Relaxed structures from a DFT study of CH2CHCH2 adsorbed on Co/Si-terminated CoSi(100) precovered with 13.7 Si per nm²

They can include metastable forms and reference structures, such as a clean host or a free molecule. Learned potentials proposed many of the starting structures, and made any amorphous part.

A slab (C3Co48H5Si64), relaxed in rev-vdW-DF2 with the first 48 atoms held:
120
Lattice="12.4992 0 0 -3.1248 9.3744 0 0 0 25" pbc="T T F"
Co 0 2.219 6
Co 6.25 2.219 6
Co 3.125 5.344 6
Co 9.374 5.344 6
Co 0 8.469 6
Co 6.25 8.469 6
Si 0.983 0 6.055
Si 7.232 0 6.055
Si 4.107 3.125 6.055
Si 10.357 3.125 6.055
Si 0.983 6.25 6.055
Si 7.232 6.25 6.055
Si 4.687 0.58 6.874
Si 10.937 0.58 6.874
Co 2.468 1.562 6.929
Co 8.718 1.562 6.929
Si 1.562 3.704 6.874
Si 7.812 3.704 6.874
Co -0.657 4.687 6.929
Co 5.593 4.687 6.929
Si -1.562 6.829 6.874
Si 4.687 6.829 6.874
Co 2.468 7.812 6.929
Co 8.718 7.812 6.929
Co 4.687 2.468 8.21
Co 10.937 2.468 8.21
Co 1.562 5.593 8.21
Co 7.812 5.593 8.21
Co -1.562 8.718 8.21
Co 4.687 8.718 8.21
Si 0.58 1.562 8.264
Si 6.829 1.562 8.264
Si 3.704 4.687 8.264
Si 9.954 4.687 8.264
Si 0.58 7.812 8.264
Si 6.829 7.812 8.264
Co 5.344 0 9.139
Co 11.594 0 9.139
Si 3.125 0.983 9.084
Si 9.374 0.983 9.084
Co 2.219 3.125 9.139
Co 8.469 3.125 9.139
Si 0 4.107 9.084
Si 6.25 4.107 9.084
Co -0.906 6.25 9.139
Co 5.344 6.25 9.139
Si 3.125 7.232 9.084
Si 9.374 7.232 9.084
Co 0.011 2.211 10.407
Co 6.252 2.21 10.429
Co 3.112 5.349 10.415
Co 9.385 5.333 10.418
Co 0.006 8.469 10.439
Co 6.237 8.452 10.435
Si 0.989 0.008 10.502
Si 7.231 0.006 10.509
Si 4.114 3.119 10.469
Si 10.367 3.128 10.48
Si 7.237 6.245 10.467
Si 0.978 6.258 10.492
Si 4.688 0.567 11.322
Si 10.935 0.582 11.255
Si 1.541 3.689 11.29
Si 7.821 3.684 11.282
Co -0.638 4.696 11.334
Co 5.606 4.704 11.33
Si -1.568 6.846 11.285
Si 4.692 6.856 11.3
Co 8.73 7.789 11.299
Co 2.468 1.569 11.372
Co 8.699 1.565 11.362
Co 2.495 7.814 11.358
Co 4.734 2.476 12.629
Co 10.956 2.459 12.596
Si 3.709 4.704 12.606
Co 7.864 5.517 12.615
Si 10.012 4.637 12.734
Co 1.542 5.52 12.66
Co -1.534 8.735 12.69
Si 0.572 1.581 12.773
Si 6.855 1.579 12.819
Si 6.845 7.737 12.755
Si 0.609 7.777 12.774
Co 4.713 8.741 12.752
Si 9.491 0.886 13.443
Co 8.474 9.253 13.391
Si 3.142 0.963 13.544
Si 6.291 4.08 13.493
Co -0.956 6.281 13.485
Si 9.35 7.136 13.459
Si 3.11 7.151 13.501
Co 2.183 3.128 13.626
Si -0.057 4.093 13.593
Co 5.304 6.232 13.568
Co 2.232 9.269 13.586
Co 8.477 3.109 13.678
Si 4.162 3.226 14.693
Si 2.527 5.176 14.902
Si 8.473 5.2 14.912
Si 3.899 9.308 15.059
Si 0.47 0.008 15.166
Si -0.887 7.793 15.218
Si 5.582 7.664 15.327
Si 4.016 0.031 15.519
Si 7.447 9.234 15.502
Si 1.407 2.167 15.589
Si 7.536 2.191 15.61
Si 9.833 2.171 15.565
Si -1.717 5.578 15.6
Si -0.668 3.445 15.832
Si 6.223 5.399 15.786
Si 5.599 3.167 16.501
C 3.741 1.083 17.204
C 2.456 1.977 17.192
H 2.724 2.998 17.52
C 4.92 1.897 17.787
H 3.553 0.248 17.907
H 1.741 1.6 17.945
H 5.774 1.246 18.04
H 4.596 2.385 18.721

A slab (C3Co48H5Si64), relaxed in rev-vdW-DF2 with the first 48 atoms held:
120
Lattice="12.4992 0 0 -3.1248 9.3744 0 0 0 25" pbc="T T F"
Co 0 2.219 6
Co 6.25 2.219 6
Co 3.125 5.344 6
Co 9.374 5.344 6
Co 0 8.469 6
Co 6.25 8.469 6
Si 0.983 0 6.055
Si 7.232 0 6.055
Si 4.107 3.125 6.055
Si 10.357 3.125 6.055
Si 0.983 6.25 6.055
Si 7.232 6.25 6.055
Si 4.687 0.58 6.874
Si 10.937 0.58 6.874
Co 2.468 1.562 6.929
Co 8.718 1.562 6.929
Si 1.562 3.704 6.874
Si 7.812 3.704 6.874
Co -0.657 4.687 6.929
Co 5.593 4.687 6.929
Si -1.562 6.829 6.874
Si 4.687 6.829 6.874
Co 2.468 7.812 6.929
Co 8.718 7.812 6.929
Co 4.687 2.468 8.21
Co 10.937 2.468 8.21
Co 1.562 5.593 8.21
Co 7.812 5.593 8.21
Co -1.562 8.718 8.21
Co 4.687 8.718 8.21
Si 0.58 1.562 8.264
Si 6.829 1.562 8.264
Si 3.704 4.687 8.264
Si 9.954 4.687 8.264
Si 0.58 7.812 8.264
Si 6.829 7.812 8.264
Co 5.344 0 9.139
Co 11.594 0 9.139
Si 3.125 0.983 9.084
Si 9.374 0.983 9.084
Co 2.219 3.125 9.139
Co 8.469 3.125 9.139
Si 0 4.107 9.084
Si 6.25 4.107 9.084
Co -0.906 6.25 9.139
Co 5.344 6.25 9.139
Si 3.125 7.232 9.084
Si 9.374 7.232 9.084
Co 0.003 2.205 10.43
Co 6.257 2.225 10.434
Co 3.114 5.33 10.433
Co 9.371 5.325 10.42
Co 0 8.476 10.432
Co 6.25 8.453 10.421
Si 0.994 0.012 10.517
Si 7.232 0.016 10.478
Si 4.114 3.119 10.482
Si 10.362 3.111 10.479
Si 7.243 6.235 10.473
Si 0.976 6.255 10.478
Si 4.688 0.599 11.293
Si 10.947 0.577 11.271
Si 1.541 3.685 11.31
Si 7.819 3.697 11.3
Co -0.648 4.666 11.304
Si -1.566 6.845 11.281
Si 4.665 6.835 11.278
Co 2.472 7.823 11.323
Co 8.755 7.78 11.312
Co 2.474 1.587 11.409
Co 8.717 1.569 11.366
Co 5.612 4.704 11.351
Co 1.547 5.543 12.607
Co 4.743 2.481 12.694
Co 10.958 2.462 12.676
Si 3.7 4.623 12.652
Si 10.005 4.652 12.692
Co 7.876 5.524 12.7
Si 6.871 7.718 12.686
Co -1.538 8.747 12.732
Co 4.685 8.696 12.651
Si 0.585 1.576 12.811
Si 6.861 1.556 12.787
Si 0.594 7.787 12.758
Si 9.418 0.805 13.423
Co -0.921 6.224 13.431
Co 8.456 9.246 13.409
Si 3.203 0.936 13.54
Si 6.289 4.142 13.481
Co 5.277 6.313 13.542
Si 9.363 7.122 13.528
Si 3.049 7.221 13.498
Co 2.219 9.309 13.497
Si -0.041 4.096 13.563
Co 2.144 3.136 13.729
Co 8.47 3.086 13.714
Si 2.73 5.25 14.866
Si 5.401 8.1 14.92
Si 10.332 2.447 14.98
Si 5.026 2.802 15.031
Si 8.631 5.066 15.041
Si -0.902 7.669 15.22
Si -2.642 9.353 15.165
Si 6.609 0.004 15.464
Si 10.497 0.023 15.546
Si 5.082 5.133 15.456
Si -1.515 5.401 15.522
Si 1.084 9.051 15.533
Si 7.262 2.291 15.56
Si 0.932 2.367 15.565
Si 3.139 1.81 15.947
Si -0.87 3.423 16.747
C 7.648 4.834 16.752
C 6.238 5.442 16.948
C 7.706 3.325 17.114
H 6.324 6.532 17.095
H 8.324 5.378 17.44
H 8.722 3.058 17.45
H 7.016 3.097 17.946
H 5.787 5.031 17.868

A slab (C3Co48H5Si64), relaxed in rev-vdW-DF2 with the first 48 atoms held:
120
Lattice="12.4992 0 0 -3.1248 9.3744 0 0 0 25" pbc="T T F"
Co 0 2.219 6
Co 6.25 2.219 6
Co 3.125 5.344 6
Co 9.374 5.344 6
Co 0 8.469 6
Co 6.25 8.469 6
Si 0.983 0 6.055
Si 7.232 0 6.055
Si 4.107 3.125 6.055
Si 10.357 3.125 6.055
Si 0.983 6.25 6.055
Si 7.232 6.25 6.055
Si 4.687 0.58 6.874
Si 10.937 0.58 6.874
Co 2.468 1.562 6.929
Co 8.718 1.562 6.929
Si 1.562 3.704 6.874
Si 7.812 3.704 6.874
Co -0.657 4.687 6.929
Co 5.593 4.687 6.929
Si -1.562 6.829 6.874
Si 4.687 6.829 6.874
Co 2.468 7.812 6.929
Co 8.718 7.812 6.929
Co 4.687 2.468 8.21
Co 10.937 2.468 8.21
Co 1.562 5.593 8.21
Co 7.812 5.593 8.21
Co -1.562 8.718 8.21
Co 4.687 8.718 8.21
Si 0.58 1.562 8.264
Si 6.829 1.562 8.264
Si 3.704 4.687 8.264
Si 9.954 4.687 8.264
Si 0.58 7.812 8.264
Si 6.829 7.812 8.264
Co 5.344 0 9.139
Co 11.594 0 9.139
Si 3.125 0.983 9.084
Si 9.374 0.983 9.084
Co 2.219 3.125 9.139
Co 8.469 3.125 9.139
Si 0 4.107 9.084
Si 6.25 4.107 9.084
Co -0.906 6.25 9.139
Co 5.344 6.25 9.139
Si 3.125 7.232 9.084
Si 9.374 7.232 9.084
Co 0.009 2.224 10.415
Co 6.268 2.219 10.405
Co 3.121 5.332 10.437
Co 9.37 5.337 10.441
Co 0.004 8.448 10.417
Co 6.256 8.462 10.442
Si 0.989 0.023 10.476
Si 7.243 0.013 10.497
Si 4.119 3.128 10.464
Si 10.363 3.132 10.488
Si 0.985 6.229 10.478
Si 7.233 6.25 10.487
Si 4.687 0.585 11.25
Si 10.966 0.573 11.294
Co 2.446 1.578 11.349
Si 1.554 3.68 11.303
Si 7.804 3.689 11.295
Si -1.577 6.847 11.295
Si 4.689 6.843 11.288
Co 2.51 7.808 11.303
Co 8.728 7.818 11.345
Co 8.696 1.58 11.368
Co -0.661 4.713 11.387
Co 5.612 4.698 11.35
Co 10.961 2.432 12.6
Co 4.711 2.459 12.567
Co -1.523 8.753 12.618
Si 3.72 4.604 12.682
Si 9.977 4.635 12.737
Co 1.509 5.483 12.658
Co 7.797 5.488 12.682
Si 0.612 7.73 12.661
Co 4.737 8.735 12.722
Si 6.845 1.591 12.842
Si 6.862 7.752 12.763
Si 0.588 1.568 12.862
Si 3.235 0.932 13.438
Si 9.466 0.914 13.421
Co 2.217 9.303 13.405
Co 5.25 6.271 13.531
Si 9.341 7.136 13.488
Si 3.058 7.188 13.455
Si -0.029 4.034 13.615
Si 6.159 4.026 13.591
Co -0.983 6.296 13.578
Co 8.508 9.229 13.633
Co 2.244 3.068 13.698
Co 8.485 3.089 13.72
Si 2.707 5.239 14.831
Si -0.644 8.155 14.835
Si 8.304 5.158 14.921
Si 5.317 7.911 15.1
Si 6.66 0.035 15.217
Si 0.594 0.034 15.443
Si 4.319 0.03 15.606
Si 9.743 2.167 15.621
Si 3.449 2.303 15.626
Si 7.259 9.181 15.57
Si 7.431 2.239 15.694
Si 1.142 2.38 15.731
Si 6.08 5.695 15.72
Si 10.449 5.936 15.663
Si -0.916 3.736 15.813
Si 5.456 3.498 15.944
C 9.542 8.487 17.115
C -2.314 7.07 17.234
C 8.011 8.555 17.241
H 7.555 7.569 17.436
H -1.309 7.176 17.68
H 9.596 6.457 17.942
H -2.5 9.107 17.906
H 7.695 9.225 18.057

A slab (C3Co48H5Si64), relaxed in rev-vdW-DF2 with the first 48 atoms held:
120
Lattice="12.4992 0 0 -3.1248 9.3744 0 0 0 25" pbc="T T F"
Co 0 2.219 6
Co 6.25 2.219 6
Co 3.125 5.344 6
Co 9.374 5.344 6
Co 0 8.469 6
Co 6.25 8.469 6
Si 0.983 0 6.055
Si 7.232 0 6.055
Si 4.107 3.125 6.055
Si 10.357 3.125 6.055
Si 0.983 6.25 6.055
Si 7.232 6.25 6.055
Si 4.687 0.58 6.874
Si 10.937 0.58 6.874
Co 2.468 1.562 6.929
Co 8.718 1.562 6.929
Si 1.562 3.704 6.874
Si 7.812 3.704 6.874
Co -0.657 4.687 6.929
Co 5.593 4.687 6.929
Si -1.562 6.829 6.874
Si 4.687 6.829 6.874
Co 2.468 7.812 6.929
Co 8.718 7.812 6.929
Co 4.687 2.468 8.21
Co 10.937 2.468 8.21
Co 1.562 5.593 8.21
Co 7.812 5.593 8.21
Co -1.562 8.718 8.21
Co 4.687 8.718 8.21
Si 0.58 1.562 8.264
Si 6.829 1.562 8.264
Si 3.704 4.687 8.264
Si 9.954 4.687 8.264
Si 0.58 7.812 8.264
Si 6.829 7.812 8.264
Co 5.344 0 9.139
Co 11.594 0 9.139
Si 3.125 0.983 9.084
Si 9.374 0.983 9.084
Co 2.219 3.125 9.139
Co 8.469 3.125 9.139
Si 0 4.107 9.084
Si 6.25 4.107 9.084
Co -0.906 6.25 9.139
Co 5.344 6.25 9.139
Si 3.125 7.232 9.084
Si 9.374 7.232 9.084
Co -0.002 2.204 10.431
Co 6.265 2.224 10.429
Co 3.122 5.338 10.432
Co 9.373 5.326 10.417
Co 0.001 8.473 10.43
Co 6.247 8.454 10.429
Si 0.992 0.012 10.516
Si 7.234 0.013 10.489
Si 4.114 3.126 10.467
Si 10.36 3.108 10.483
Si 7.241 6.241 10.475
Si 0.979 6.255 10.475
Si 4.688 0.585 11.283
Si 10.943 0.583 11.277
Si 1.543 3.684 11.307
Si 7.816 3.699 11.297
Co -0.645 4.66 11.295
Si -1.564 6.845 11.276
Si 4.675 6.839 11.299
Co 2.483 7.817 11.33
Co 8.75 7.786 11.312
Co 2.461 1.585 11.406
Co 8.715 1.574 11.376
Co 5.609 4.709 11.355
Co 4.733 2.461 12.629
Co 1.553 5.546 12.586
Co 10.941 2.471 12.696
Si 3.7 4.632 12.652
Si 10.012 4.651 12.679
Co 7.88 5.525 12.678
Si 6.867 7.72 12.715
Co 4.683 8.701 12.685
Co -1.535 8.752 12.732
Si 0.576 1.581 12.814
Si 6.861 1.573 12.789
Si 0.605 7.792 12.752
Si 9.421 0.815 13.436
Co -0.893 6.227 13.403
Co 8.452 9.251 13.412
Si 3.197 0.938 13.538
Si 6.288 4.141 13.488
Si 9.383 7.136 13.503
Si 3.045 7.207 13.522
Co 2.221 9.31 13.503
Si -0.036 4.103 13.559
Co 5.277 6.316 13.597
Co 2.153 3.141 13.733
Co 8.44 3.136 13.794
Si 4.931 2.719 14.895
Si 2.793 5.233 14.905
Si 10.278 2.453 15.041
Si 8.692 5.192 14.986
Si 5.376 8.095 14.991
Si -0.894 7.667 15.208
Si -2.649 9.345 15.17
Si 10.484 0.045 15.544
Si 6.591 0.052 15.483
Si 0.917 2.361 15.549
Si 5.153 5.031 15.491
Si -1.465 5.403 15.503
Si 1.072 9.056 15.532
Si 7.158 2.368 15.606
Si 3.121 1.798 16.006
H 7.462 6.737 16.448
C 7.694 5.663 16.556
Si -0.867 3.432 16.756
C 6.458 4.848 16.937
C 6.875 3.378 17.228
H 8.446 5.593 17.368
H 6.068 2.837 17.753
H 7.752 3.385 17.901
H 6.006 5.273 17.852

A slab (Co48Si64), relaxed in rev-vdW-DF2 with the first 48 atoms held:
112
Lattice="12.4992 0 0 -3.1248 9.3744 0 0 0 25" pbc="T T F"
Co 0 2.219 6
Co 6.25 2.219 6
Co 3.125 5.344 6
Co 9.374 5.344 6
Co 0 8.469 6
Co 6.25 8.469 6
Si 0.983 0 6.055
Si 7.232 0 6.055
Si 4.107 3.125 6.055
Si 10.357 3.125 6.055
Si 0.983 6.25 6.055
Si 7.232 6.25 6.055
Si 4.687 0.58 6.874
Si 10.937 0.58 6.874
Co 2.468 1.562 6.929
Co 8.718 1.562 6.929
Si 1.562 3.704 6.874
Si 7.812 3.704 6.874
Co -0.657 4.687 6.929
Co 5.593 4.687 6.929
Si -1.562 6.829 6.874
Si 4.687 6.829 6.874
Co 2.468 7.812 6.929
Co 8.718 7.812 6.929
Co 4.687 2.468 8.21
Co 10.937 2.468 8.21
Co 1.562 5.593 8.21
Co 7.812 5.593 8.21
Co -1.562 8.718 8.21
Co 4.687 8.718 8.21
Si 0.58 1.562 8.264
Si 6.829 1.562 8.264
Si 3.704 4.687 8.264
Si 9.954 4.687 8.264
Si 0.58 7.812 8.264
Si 6.829 7.812 8.264
Co 5.344 0 9.139
Co 11.594 0 9.139
Si 3.125 0.983 9.084
Si 9.374 0.983 9.084
Co 2.219 3.125 9.139
Co 8.469 3.125 9.139
Si 0 4.107 9.084
Si 6.25 4.107 9.084
Co -0.906 6.25 9.139
Co 5.344 6.25 9.139
Si 3.125 7.232 9.084
Si 9.374 7.232 9.084
Co 0.016 2.217 10.411
Co 6.272 2.225 10.409
Co 3.119 5.332 10.433
Co 9.365 5.333 10.426
Co -0.007 8.463 10.43
Co 6.241 8.456 10.431
Si 0.988 0.013 10.509
Si 7.236 0.018 10.508
Si 4.122 3.119 10.467
Si 10.37 3.115 10.461
Si 0.979 6.247 10.487
Si 7.229 6.242 10.487
Si 4.689 0.589 11.265
Si 10.937 0.584 11.264
Si 1.543 3.693 11.31
Si 7.806 3.691 11.306
Co -0.634 4.689 11.318
Co 5.613 4.701 11.348
Si -1.576 6.844 11.296
Si 4.671 6.85 11.301
Co 2.476 7.808 11.308
Co 8.731 7.797 11.312
Co 2.45 1.584 11.376
Co 8.7 1.582 11.373
Co 4.741 2.454 12.592
Co 10.981 2.472 12.586
Si 3.738 4.581 12.629
Si 10.001 4.595 12.622
Co 1.548 5.524 12.656
Co 7.811 5.513 12.665
Si 6.843 7.748 12.741
Co -1.532 8.757 12.715
Co 4.72 8.758 12.721
Si 0.596 1.603 12.841
Si 0.583 7.77 12.759
Si 6.875 1.604 12.892
Co 2.212 9.304 13.437
Co 8.465 9.299 13.428
Si 3.229 0.939 13.476
Si 9.489 0.933 13.469
Co -0.962 6.247 13.506
Co 5.259 6.279 13.546
Si 3.072 7.231 13.451
Si 9.336 7.23 13.473
Si -0.038 4.068 13.609
Si 6.238 4.082 13.566
Co 2.22 3.122 13.717
Co 8.548 3.109 13.718
Si 2.778 5.236 14.759
Si 9.04 5.232 14.784
Si 5.437 7.929 15.125
Si 0.481 0.019 15.215
Si 6.7 0.049 15.24
Si -0.844 7.766 15.264
Si 1.116 9.24 15.524
Si 7.4 9.327 15.545
Si 1.046 2.344 15.635
Si 9.861 2.307 15.608
Si 3.374 2.147 15.679
Si 7.516 2.246 15.723
Si 5.44 3.413 15.729
Si -1.238 5.435 15.668
Si 4.822 5.685 15.875
Si -0.8 3.378 16.803
